Relaxed structures: R-3c Zr3O(0001) on P213 RhSi(111)

4 cells of Zr3O(0001) on 3 of RhSi(111), with [1-210] along [1-21]; the film is strained by +1.5% and +1.5% in the plane and −0.9% along its normal. The learned potential PET-MAD placed the film on the substrate, for up to three pairs of terminations. DFT then relaxed up to 6 Å on each side of the interface, with the rest of the substrate held and the rest of the film rigid, and the same atoms of each slab alone.

The interface (20 O, 60 Rh, 60 Si and 60 Zr atoms), relaxed in r2SCAN+rVV10:
200
Lattice="0 11.4577 0 -9.9227 -5.7288 0 0 0 38.4" pbc="T T F"
Si -8.103 -2.155 6.718
Si -3.995 -0.202 6.714
Si -7.739 2.373 6.714
Si -1.124 2.373 6.714
Si -4.795 3.573 6.718
Si -7.302 5.526 6.714
Si -0.687 5.526 6.714
Si -4.431 8.101 6.714
Si -1.488 9.302 6.718
Rh -8.887 -4.298 7.352
Rh -5.891 -1.604 7.351
Rh -8.366 0.188 7.354
Rh -1.75 0.188 7.354
Rh -5.58 1.43 7.352
Rh -9.199 4.125 7.351
Rh -2.584 4.125 7.351
Rh -5.058 5.916 7.354
Rh -2.272 7.159 7.352
Si -6.614 -3.814 8.129
Si -9.921 1.914 8.129
Si -3.306 1.914 8.129
Rh -9.919 -1.91 8.522
Rh -6.611 3.819 8.522
Rh -3.304 9.547 8.522
Si -7.654 -1.299 9.226
Si -4.965 -0.252 9.23
Si -7.219 1.553 9.229
Si -0.604 1.552 9.229
Si -4.347 4.43 9.226
Si -8.272 5.477 9.23
Si -1.657 5.477 9.23
Si -3.911 7.281 9.229
Si -1.039 10.159 9.226
Rh -8.257 -3.636 10.053
Rh -5.636 -2.488 10.053
Rh -9.26 0.397 10.053
Rh -2.645 0.397 10.053
Rh -4.949 2.093 10.053
Rh -8.944 3.241 10.053
Rh -2.329 3.241 10.053
Rh -5.953 6.126 10.053
Rh -1.642 7.822 10.053
Si -3.308 -1.909 10.943
Si -6.616 3.82 10.943
Si -0.001 3.82 10.943
Rh -9.921 -5.729 11.104
Rh -6.614 0 11.104
Rh -3.306 5.729 11.104
Si -7.224 -2.261 11.907
Si -4.353 0.603 11.907
Si -8.269 1.658 11.907
Si -1.654 1.658 11.907
Si -3.916 3.468 11.907
Si -7.66 6.332 11.907
Si -1.045 6.332 11.907
Si -4.961 7.387 11.907
Si -0.609 9.197 11.907
Rh -9.283 -3.45 12.747
Rh -4.961 -1.694 12.747
Rh -8.909 -0.585 12.747
Rh -2.294 -0.585 12.747
Rh -5.975 2.279 12.747
Rh -8.269 4.035 12.747
Rh -1.654 4.035 12.747
Rh -5.601 5.144 12.747
Rh -2.667 8.008 12.747
Si -6.615 0 13.613
Si 0 0 13.613
Si -3.307 5.729 13.613
Rh -6.616 -3.82 13.802
Rh -3.308 1.912 13.802
Rh -0.003 7.639 13.801
Si -8.223 -2.154 14.568
Si -3.947 -0.315 14.567
Si -7.679 2.471 14.568
Si -1.06 2.474 14.57
Si -4.918 3.576 14.566
Si -7.253 5.41 14.568
Si -0.639 5.412 14.565
Si -4.368 8.201 14.566
Si -1.611 9.305 14.571
Rh -8.898 -4.408 15.471
Rh -5.986 -1.541 15.471
Rh -8.266 0.227 15.467
Rh -1.655 0.231 15.47
Rh -5.595 1.319 15.468
Rh -9.294 4.183 15.474
Rh -2.68 4.184 15.477
Rh -4.962 5.959 15.472
Rh -2.281 7.049 15.474
Si -6.625 -3.811 16.347
Rh -9.918 -1.903 16.296
Rh -3.316 -1.907 16.297
Si -9.913 1.913 16.346
Si -3.311 1.899 16.346
Rh -6.614 3.813 16.295
Si -7.742 -1.449 17.302
Si -4.799 -0.252 17.303
Si -7.304 1.696 17.302
Si -0.717 1.742 17.283
Si -4.447 4.24 17.279
Si -8.055 5.478 17.282
Si -1.451 5.487 17.28
Si -4.027 7.457 17.279
Si -1.152 9.964 17.284
Rh -5.614 -2.534 18.246
Rh -9.307 0.394 18.241
Rh -2.717 0.388 18.245
Rh -4.925 2.132 18.245
Rh -8.902 3.174 18.248
Rh -8.225 -3.572 18.253
Rh -2.31 3.183 18.258
Rh -6.007 6.13 18.251
Rh -1.608 7.864 18.259
Rh -9.921 5.727 18.565
Rh -3.308 5.727 18.607
Si -3.313 -1.913 18.717
Rh -6.614 -0.003 18.709
Si -6.613 3.815 18.715
Si -0.002 3.821 18.713
Zr -8.249 -1.048 20.624
Zr -4.902 -0.899 20.631
Zr -6.699 1.93 20.626
Zr -3.333 1.921 20.557
Zr -0.133 1.869 20.576
Zr -4.912 4.714 20.584
Zr -1.628 4.848 20.585
Zr -8.244 4.901 20.574
Zr -6.588 7.648 20.559
Zr -3.383 7.617 20.587
Zr -0.007 7.606 20.559
Zr -1.555 10.411 20.574
O -4.951 -2.849 21.859
O -9.909 -0.019 21.856
O -4.979 2.861 21.856
O -9.922 5.727 21.873
Zr -8.341 -4.717 23.114
Zr -6.602 -1.975 23.127
Zr -1.673 0.856 23.113
Zr -8.328 0.966 23.125
Zr -4.918 0.999 23.126
Zr -9.833 3.849 23.115
Zr -3.334 3.849 23.116
Zr -1.67 6.638 23.116
Zr -4.918 6.693 23.118
Zr -9.892 -1.864 23.161
Zr -3.363 -1.911 23.162
Zr -6.594 3.764 23.16
O -8.265 -2.858 24.41
O -3.318 -0.003 24.411
O -8.265 2.852 24.41
O -3.309 5.726 24.41
Zr -8.226 -0.982 25.695
Zr -4.962 -0.905 25.695
Zr -6.658 1.882 25.695
Zr -3.265 1.882 25.695
Zr -0.001 1.96 25.695
Zr -8.226 4.747 25.695
Zr -1.697 4.747 25.695
Zr -4.962 4.824 25.695
Zr -6.658 7.611 25.695
Zr -3.265 7.611 25.695
Zr -0.001 7.689 25.695
Zr -1.697 10.476 25.695
O -6.619 -0.003 26.979
O -1.657 2.861 26.979
O -6.619 5.726 26.979
O -1.657 8.59 26.979
Zr -6.557 -1.885 28.248
Zr -1.595 0.98 28.248
Zr -6.557 3.844 28.248
Zr -1.595 6.709 28.248
Zr -8.271 0.889 28.252
Zr -5.014 0.984 28.25
Zr -3.309 3.753 28.252
Zr -0.052 3.849 28.25
Zr -8.271 6.618 28.252
Zr -5.014 6.713 28.25
Zr -3.309 9.482 28.252
Zr -0.052 9.578 28.25
O -4.965 2.86 29.483
O -0.004 5.724 29.483
O -4.965 8.589 29.483
O -0.004 11.453 29.483
Zr -9.836 -3.81 30.736
Zr -6.676 -3.75 30.745
Zr -8.296 -1.035 30.74
Zr -4.874 -0.945 30.736
Zr -1.715 -0.885 30.745
Zr -3.335 1.829 30.74
Zr -9.836 1.919 30.736
Zr -6.676 1.979 30.745
Zr -8.296 4.694 30.74
Zr -4.874 4.783 30.736
Zr -1.715 4.844 30.745
Zr -3.335 7.558 30.74
O -8.273 -2.867 31.733
O -3.312 -0.003 31.733
O -8.273 2.862 31.733
O -3.312 5.726 31.733

The strained slab of R-3c Zr3O(0001) alone (20 O and 60 Zr atoms), relaxed in r2SCAN+rVV10:
80
Lattice="0 11.4577 0 -9.9227 -5.7288 0 0 0 25.6" pbc="T T F"
Zr -4.986 -0.992 7.261
Zr -8.279 -0.946 7.263
Zr -6.611 1.887 7.272
Zr -3.318 1.918 7.264
Zr -0.025 1.874 7.261
Zr -4.986 4.737 7.261
Zr -8.28 4.783 7.263
Zr -1.649 4.751 7.272
Zr -6.61 7.616 7.272
Zr -3.317 7.647 7.264
Zr -0.025 7.602 7.261
Zr -1.649 10.48 7.272
O -4.97 2.851 8.499
O -0.008 5.715 8.5
O -4.97 8.58 8.499
O -0.008 11.444 8.5
Zr -8.326 -4.748 9.725
Zr -6.633 -1.985 9.727
Zr -9.87 -1.903 9.723
Zr -3.365 -1.883 9.725
Zr -1.671 0.88 9.727
Zr -8.326 0.981 9.725
Zr -4.909 0.962 9.723
Zr -6.633 3.744 9.727
Zr -9.87 3.826 9.723
Zr -3.365 3.846 9.725
Zr -1.671 6.608 9.727
Zr -4.908 6.691 9.722
O -8.277 -2.877 11.02
O -3.315 -0.012 11.02
O -8.277 2.852 11.02
O -3.315 5.717 11.02
Zr -8.234 -0.992 12.316
Zr -4.97 -0.915 12.316
Zr -6.666 1.872 12.315
Zr -3.273 1.872 12.316
Zr -0.009 1.95 12.316
Zr -8.234 4.736 12.316
Zr -1.705 4.737 12.315
Zr -4.97 4.814 12.316
Zr -6.666 7.601 12.315
Zr -3.273 7.601 12.316
Zr -0.009 7.678 12.316
Zr -1.705 10.465 12.315
O -6.627 -0.014 13.599
O -1.665 2.851 13.599
O -6.627 5.715 13.599
O -1.665 8.58 13.599
Zr -6.565 -1.895 14.869
Zr -8.279 0.879 14.873
Zr -5.022 0.974 14.871
Zr -1.603 0.97 14.869
Zr -3.317 3.743 14.873
Zr -6.565 3.834 14.869
Zr -0.06 3.839 14.871
Zr -8.279 6.608 14.873
Zr -5.022 6.703 14.871
Zr -1.603 6.699 14.869
Zr -3.317 9.472 14.873
Zr -0.06 9.567 14.871
O -4.973 2.85 16.104
O -0.012 5.714 16.104
O -4.973 8.579 16.104
O -0.012 11.443 16.104
Zr -9.844 -3.82 17.357
Zr -6.684 -3.76 17.366
Zr -8.304 -1.045 17.361
Zr -4.882 -0.956 17.357
Zr -1.723 -0.895 17.366
Zr -3.343 1.819 17.361
Zr -9.844 1.909 17.357
Zr -6.684 1.969 17.366
Zr -8.304 4.683 17.361
Zr -4.882 4.773 17.357
Zr -1.723 4.834 17.366
Zr -3.343 7.548 17.361
O -8.281 -2.877 18.354
O -3.32 -0.013 18.354
O -8.281 2.852 18.354
O -3.32 5.716 18.354

The interface (20 O, 60 Rh, 60 Si and 60 Zr atoms), relaxed in r2SCAN+rVV10:
200
Lattice="0 11.4577 0 -9.9227 -5.7288 0 0 0 40.32" pbc="T T F"
Rh -6.614 -3.817 7.35
Rh -3.307 1.911 7.35
Rh 0.001 7.64 7.35
Si -8.134 -2.158 7.956
Si -3.979 -0.234 7.953
Si -7.723 2.399 7.95
Si -1.108 2.399 7.95
Si -4.826 3.571 7.956
Si -7.287 5.495 7.953
Si -0.672 5.495 7.953
Si -4.416 8.127 7.95
Si -1.519 9.3 7.956
Rh -9.03 -4.302 8.73
Rh -5.824 -1.48 8.732
Rh -8.292 0.065 8.733
Rh -1.677 0.065 8.733
Rh -5.722 1.427 8.73
Rh -9.131 4.249 8.732
Rh -2.516 4.249 8.732
Rh -4.985 5.794 8.733
Rh -2.415 7.156 8.73
Si -6.616 -3.813 9.64
Si -3.309 1.915 9.64
Si -0.001 7.644 9.64
Rh -9.92 -1.911 9.93
Rh -6.612 3.818 9.93
Rh -3.305 9.547 9.93
Si -7.648 -1.301 10.576
Si -4.966 -0.243 10.577
Si -7.225 1.548 10.576
Si -0.61 1.548 10.576
Si -4.341 4.428 10.576
Si -8.274 5.486 10.577
Si -1.659 5.486 10.577
Si -3.917 7.277 10.576
Si -1.033 10.157 10.576
Rh -8.252 -3.644 11.442
Rh -5.647 -2.488 11.442
Rh -9.256 0.408 11.441
Rh -2.641 0.408 11.441
Rh -4.945 2.084 11.442
Rh -8.954 3.241 11.442
Rh -2.339 3.241 11.442
Rh -5.949 6.136 11.441
Rh -1.637 7.813 11.442
Si -3.308 -1.909 12.319
Si -6.616 3.82 12.319
Si -0.001 3.82 12.319
Rh -6.615 0 12.475
Rh 0 0 12.475
Rh -3.307 5.729 12.475
Si -7.224 -2.261 13.29
Si -4.353 0.603 13.29
Si -8.269 1.658 13.29
Si -1.654 1.658 13.29
Si -3.916 3.468 13.29
Si -7.66 6.332 13.29
Si -1.045 6.332 13.29
Si -4.961 7.387 13.29
Si -0.609 9.197 13.29
Rh -9.283 -3.45 14.13
Rh -4.961 -1.694 14.13
Rh -8.909 -0.585 14.13
Rh -2.294 -0.585 14.13
Rh -5.975 2.279 14.13
Rh -8.269 4.035 14.13
Rh -1.654 4.035 14.13
Rh -5.601 5.144 14.13
Rh -2.667 8.008 14.13
Si -6.617 0.001 15.003
Si -9.921 5.729 15.003
Si -3.309 5.726 15.004
Rh -9.921 1.909 15.185
Rh -3.308 1.911 15.185
Rh -6.616 7.637 15.184
Si -8.215 -2.156 15.951
Si -3.946 -0.309 15.955
Si -7.676 2.481 15.967
Si -1.067 2.467 15.952
Si -4.923 3.57 15.967
Si -7.243 5.408 15.967
Si -0.639 5.42 15.951
Si -4.374 8.196 15.957
Si -1.6 9.302 15.956
Rh -5.976 -1.534 16.849
Rh -1.645 0.215 16.847
Rh -5.612 1.325 16.844
Rh -9.277 4.198 16.849
Rh -4.954 5.938 16.845
Rh -2.299 7.05 16.846
Rh -8.912 -4.411 16.853
Rh -8.259 0.217 16.853
Rh -2.673 4.194 16.857
Rh -3.306 -1.908 17.681
Si -9.916 1.908 17.713
Si -3.311 1.914 17.712
Rh -6.614 3.819 17.728
Rh 0.001 3.819 17.67
Si -6.619 7.632 17.712
Si -7.685 -1.346 18.736
Si -4.92 -0.269 18.743
Si -0.625 1.595 18.737
Si -1.61 5.469 18.737
Si -3.926 7.327 18.744
Si -1.077 10.117 18.742
Si -7.241 1.605 18.759
Si -4.385 4.378 18.761
Si -8.217 5.465 18.761
Rh -8.299 -3.738 19.598
Rh -5.708 -2.42 19.588
Rh -9.155 0.406 19.595
Rh -2.544 0.42 19.586
Rh -4.991 1.981 19.585
Rh -9.013 3.325 19.586
Rh -2.389 3.32 19.6
Rh -5.843 6.137 19.582
Rh -1.669 7.714 19.59
Si -9.919 -1.912 19.972
Si -3.306 9.544 19.995
Si -6.612 3.817 20.069
Zr -8.148 -1.122 21.831
Zr -4.894 -0.852 21.838
Zr -0.197 1.889 21.832
Zr -1.563 4.953 21.829
Zr -3.427 7.637 21.838
Zr -1.586 10.387 21.835
Zr -9.887 1.925 21.882
Zr -6.694 1.857 21.888
Zr -3.334 1.918 21.882
Zr -4.875 4.723 21.892
Zr -8.264 4.87 21.888
Zr -6.608 7.6 21.88
O -9.92 -1.912 23.132
O -4.963 0.975 23.143
O -9.897 3.81 23.145
O -4.974 6.666 23.143
Zr -8.362 -2.936 24.371
Zr -9.813 -0.051 24.371
Zr -6.595 0.05 24.387
Zr -3.318 -0.028 24.394
Zr -8.318 2.835 24.41
Zr -4.907 2.828 24.41
Zr -1.661 2.979 24.374
Zr -9.885 5.687 24.389
Zr -3.356 5.712 24.388
Zr -6.605 5.789 24.413
Zr -4.934 8.589 24.397
Zr -1.657 8.615 24.4
O -8.25 0.95 25.677
O -3.309 3.828 25.678
O -8.272 6.669 25.678
O -3.303 9.546 25.671
Zr -9.916 -3.872 26.964
Zr -6.654 -3.795 26.964
Zr -4.955 -1.007 26.964
Zr -8.22 -0.933 26.964
Zr -1.693 -0.931 26.964
Zr -9.916 1.857 26.964
Zr -6.654 1.934 26.964
Zr -3.258 1.932 26.964
Zr -4.955 4.722 26.964
Zr -8.22 4.796 26.964
Zr -1.693 4.798 26.964
Zr -3.258 7.66 26.964
O -6.607 -1.91 28.248
O -1.645 0.954 28.248
O -6.607 3.819 28.248
O -1.645 6.683 28.248
Zr -8.264 -2.806 29.52
Zr -6.553 -0.033 29.521
Zr -3.303 0.058 29.52
Zr -5.008 2.825 29.517
Zr -1.592 2.831 29.521
Zr -8.264 2.923 29.52
Zr -6.553 5.696 29.521
Zr -0.047 5.689 29.517
Zr -3.303 5.787 29.52
Zr -5.008 8.553 29.517
Zr -1.592 8.56 29.521
Zr -0.047 11.418 29.517
O -9.913 -1.91 30.752
O -4.951 0.955 30.752
O -9.913 3.819 30.752
O -4.951 6.683 30.752
Zr -9.835 -3.838 32.009
Zr -4.874 -0.973 32.009
Zr -8.295 -0.869 32.014
Zr -6.663 1.837 32.005
Zr -9.835 1.891 32.009
Zr -3.333 1.996 32.014
Zr -1.701 4.702 32.005
Zr -4.874 4.755 32.009
Zr -8.295 4.86 32.014
Zr -6.663 7.566 32.005
Zr -3.333 7.724 32.014
Zr -1.701 10.431 32.005
O -8.26 0.956 33.002
O -3.299 3.82 33.002
O -8.26 6.685 33.002
O -3.299 9.549 33.002

The interface (20 O, 60 Rh, 60 Si and 60 Zr atoms), relaxed in r2SCAN+rVV10:
200
Lattice="0 11.4577 0 -9.9227 -5.7288 0 0 0 40.32" pbc="T T F"
Si -6.616 -3.809 7.225
Si -3.308 1.919 7.225
Si -0.001 7.648 7.225
Rh -9.917 -1.91 7.827
Rh -6.61 3.819 7.827
Rh -3.302 9.548 7.827
Si -7.716 -1.3 8.289
Si -4.926 -0.301 8.29
Si -7.187 1.611 8.287
Si -0.572 1.611 8.287
Si -4.409 4.428 8.289
Si -8.233 5.427 8.29
Si -1.618 5.427 8.29
Si -3.879 7.34 8.287
Si -1.101 10.157 8.289
Rh -5.782 -2.417 9.049
Rh -9.123 0.497 9.047
Rh -2.508 0.497 9.047
Rh -9.09 3.312 9.049
Rh -2.475 3.312 9.049
Rh -5.816 6.226 9.047
Rh -8.237 -3.795 9.051
Rh -4.929 1.934 9.051
Rh -1.622 7.663 9.051
Si -3.309 -1.908 10.073
Si -6.617 3.821 10.073
Si -0.001 3.82 10.073
Rh -6.612 0 10.306
Rh -9.919 5.729 10.306
Rh -3.304 5.729 10.306
Si -7.228 -2.261 10.99
Si -4.347 0.603 10.991
Si -8.265 1.662 10.993
Si -1.65 1.662 10.993
Si -3.921 3.468 10.99
Si -7.655 6.332 10.991
Si -1.04 6.332 10.991
Si -4.957 7.39 10.993
Si -0.613 9.197 10.99
Rh -9.236 -3.411 11.825
Rh -4.954 -1.753 11.825
Rh -8.966 -0.561 11.825
Rh -2.35 -0.561 11.825
Rh -5.928 2.318 11.825
Rh -8.262 3.976 11.825
Rh -1.647 3.976 11.825
Rh -5.658 5.168 11.825
Rh -2.621 8.047 11.825
Si -6.615 0 12.699
Si 0 0 12.699
Si -3.307 5.729 12.699
Rh -6.615 -3.819 12.878
Rh -3.307 1.91 12.878
Rh 0 7.638 12.878
Si -8.269 -2.161 13.693
Si -3.916 -0.351 13.693
Si -7.66 2.513 13.693
Si -1.045 2.513 13.693
Si -4.961 3.567 13.693
Si -7.224 5.377 13.693
Si -0.609 5.377 13.693
Si -4.353 8.242 13.693
Si -1.654 9.296 13.693
Rh -8.909 -4.404 14.533
Rh -5.975 -1.54 14.533
Rh -8.269 0.216 14.533
Rh -1.654 0.216 14.533
Rh -5.601 1.324 14.533
Rh -9.283 4.189 14.533
Rh -2.667 4.189 14.533
Rh -4.961 5.944 14.533
Rh -2.294 7.053 14.533
Si -6.618 -3.82 15.393
Si -3.307 1.909 15.393
Si -0.002 7.64 15.393
Rh -3.31 -1.91 15.547
Rh -6.615 3.817 15.546
Rh -0.001 3.82 15.545
Si -7.666 -1.305 16.407
Si -4.96 -0.256 16.407
Si -7.223 1.561 16.406
Si -0.609 1.563 16.409
Si -4.358 4.424 16.41
Si -8.268 5.473 16.411
Si -1.653 5.473 16.41
Si -3.917 7.291 16.409
Si -1.05 10.152 16.411
Rh -8.281 -3.627 17.211
Rh -5.622 -2.479 17.21
Rh -9.26 0.38 17.21
Rh -2.643 0.376 17.213
Rh -4.966 2.102 17.209
Rh -8.929 3.254 17.212
Rh -2.316 3.258 17.205
Rh -5.949 6.104 17.205
Rh -1.665 7.824 17.206
Si -3.319 -1.913 18.039
Si -6.61 3.811 18.038
Si 0 3.83 18.038
Rh -6.618 0.003 18.323
Rh -0.005 0.001 18.349
Rh -3.313 5.733 18.337
Si -7.228 -2.169 19.086
Si -4.433 0.556 19.085
Si -8.191 1.615 19.089
Si -1.59 1.614 19.098
Si -3.918 3.556 19.109
Si -7.738 6.298 19.095
Si -1.126 6.288 19.113
Si -4.891 7.342 19.113
Si -0.606 9.275 19.092
Rh -9.088 -3.324 19.921
Rh -4.978 -1.915 19.923
Rh -9.096 -0.459 19.922
Rh -2.502 -0.477 19.919
Rh -5.777 2.376 19.925
Rh -8.264 3.805 19.92
Rh -1.663 3.814 19.906
Rh -5.799 5.262 19.905
Rh -2.471 8.114 19.91
Zr -6.827 -1.896 21.911
Zr -4.877 0.761 21.911
Zr -8.155 1.114 21.918
Zr -1.551 1.06 21.91
Zr -8.224 6.534 21.909
Zr -0.148 9.577 21.908
Zr -3.378 3.761 21.966
Zr -1.584 6.642 21.971
Zr -4.97 6.756 21.969
Zr -6.586 3.818 22.096
Zr -0.021 3.842 22.094
Zr -3.321 9.511 22.091
O -6.616 -0.005 23.185
O -1.678 2.88 23.288
O -6.586 5.732 23.292
O -1.664 8.56 23.29
Zr -5.06 -1.015 24.513
Zr -8.271 -0.847 24.517
Zr -6.522 1.846 24.515
Zr -3.295 1.934 24.515
Zr -0.027 1.873 24.543
Zr -8.286 4.809 24.545
Zr -6.599 7.605 24.514
Zr -0.033 7.633 24.512
Zr -1.621 10.495 24.544
Zr -5.01 4.743 24.559
Zr -1.614 4.74 24.555
Zr -3.305 7.694 24.564
O -4.948 2.851 25.813
O -0.004 5.74 25.813
O -4.978 8.581 25.815
O -0.001 11.453 25.816
Zr -8.315 -4.752 27.099
Zr -6.615 -1.964 27.099
Zr -9.88 -1.89 27.099
Zr -3.353 -1.888 27.099
Zr -1.654 0.9 27.099
Zr -8.315 0.976 27.099
Zr -4.919 0.974 27.099
Zr -9.88 3.839 27.099
Zr -6.615 3.764 27.099
Zr -3.353 3.841 27.099
Zr -1.654 6.629 27.099
Zr -4.919 6.703 27.099
O -8.267 -2.867 28.383
O -3.305 -0.003 28.383
O -8.267 2.861 28.383
O -3.305 5.726 28.383
Zr -8.213 -0.99 29.657
Zr -4.963 -0.899 29.655
Zr -6.668 1.867 29.653
Zr -3.252 1.874 29.657
Zr -0.002 1.966 29.655
Zr -8.213 4.739 29.657
Zr -1.707 4.732 29.653
Zr -4.963 4.83 29.655
Zr -6.668 7.596 29.653
Zr -3.252 7.603 29.657
Zr -0.002 7.694 29.655
Zr -1.707 10.461 29.653
O -6.612 -0.003 30.887
O -1.65 2.861 30.887
O -6.612 5.726 30.887
O -1.65 8.59 30.887
Zr -6.535 -1.931 32.145
Zr -8.323 0.88 32.14
Zr -1.573 0.934 32.145
Zr -4.994 1.038 32.149
Zr -3.362 3.744 32.14
Zr -6.535 3.798 32.145
Zr -0.032 3.903 32.149
Zr -8.323 6.609 32.14
Zr -1.573 6.663 32.145
Zr -4.994 6.767 32.149
Zr -3.362 9.473 32.14
Zr -0.032 9.631 32.149
O -9.921 -0.002 33.138
O -4.959 2.863 33.138
O -9.921 5.727 33.138
O -4.959 8.592 33.138
